Relaxed structures: P4/mmm TaRu(101) on P63/mmc Cr2AlC(10-10)

5 cells of TaRu(101) on 2 of Cr2AlC(10-10), with [11-1] along [1-210]; the film is strained by +3.5% and −0.6% in the plane and −1.3% along its normal. The learned potential PET-MAD placed the film on the substrate, for up to three pairs of terminations. DFT then relaxed up to 6 Å on each side of the interface, with the rest of the substrate held and the rest of the film rigid, and the same atoms of each slab alone.

The strained slab of P4/mmm TaRu(101) alone (30 Ru and 30 Ta atoms), relaxed in r2SCAN+rVV10:
60
Lattice="-5.6485 0 0 -2.8242 -12.6033 0 0 0 25.6" pbc="T T F"
Ta -5.368 -11.114 7.248
Ta -7.063 -8.594 7.248
Ta -3.109 -6.073 7.248
Ta -4.803 -3.553 7.248
Ta -0.85 -1.032 7.248
Ru -2.512 -11.077 7.436
Ru -4.207 -8.557 7.436
Ru -5.901 -6.036 7.437
Ru -1.947 -3.516 7.437
Ru -3.642 -0.995 7.437
Ru -4.461 -12.35 9.374
Ru -6.156 -9.83 9.374
Ru -2.201 -7.309 9.373
Ru -3.897 -4.788 9.374
Ru -5.591 -2.268 9.374
Ta -7.383 -12.365 9.486
Ta -3.429 -9.844 9.486
Ta -5.123 -7.324 9.486
Ta -1.17 -4.803 9.487
Ta -2.864 -2.282 9.486
Ta -5.752 -11.435 11.644
Ta -7.447 -8.914 11.644
Ta -3.492 -6.393 11.644
Ta -5.186 -3.873 11.644
Ta -1.233 -1.352 11.644
Ru -2.991 -11.43 11.831
Ru -4.685 -8.909 11.832
Ru -6.379 -6.389 11.831
Ru -2.425 -3.867 11.831
Ru -4.12 -1.347 11.832
Ru -6.677 -10.2 13.93
Ta -3.853 -10.2 13.93
Ta -5.547 -7.68 13.93
Ru -2.723 -7.68 13.93
Ru -4.418 -5.159 13.93
Ta -1.593 -5.159 13.93
Ru -6.112 -2.638 13.93
Ta -3.288 -2.638 13.93
Ta -4.982 -0.118 13.93
Ru -2.158 -0.118 13.93
Ta -5.891 -11.504 16.198
Ru -3.077 -11.504 16.161
Ta -7.586 -8.983 16.198
Ru -4.771 -8.983 16.161
Ru -6.466 -6.462 16.161
Ta -3.632 -6.462 16.198
Ta -5.327 -3.942 16.198
Ru -2.512 -3.942 16.161
Ru -4.207 -1.421 16.161
Ta -1.373 -1.421 16.198
Ru -6.749 -10.246 18.206
Ru -2.795 -7.725 18.206
Ru -4.489 -5.204 18.206
Ru -6.184 -2.684 18.206
Ru -2.23 -0.163 18.206
Ta -3.921 -10.25 18.381
Ta -5.616 -7.729 18.381
Ta -1.662 -5.209 18.381
Ta -3.357 -2.688 18.381
Ta -5.051 -0.168 18.381
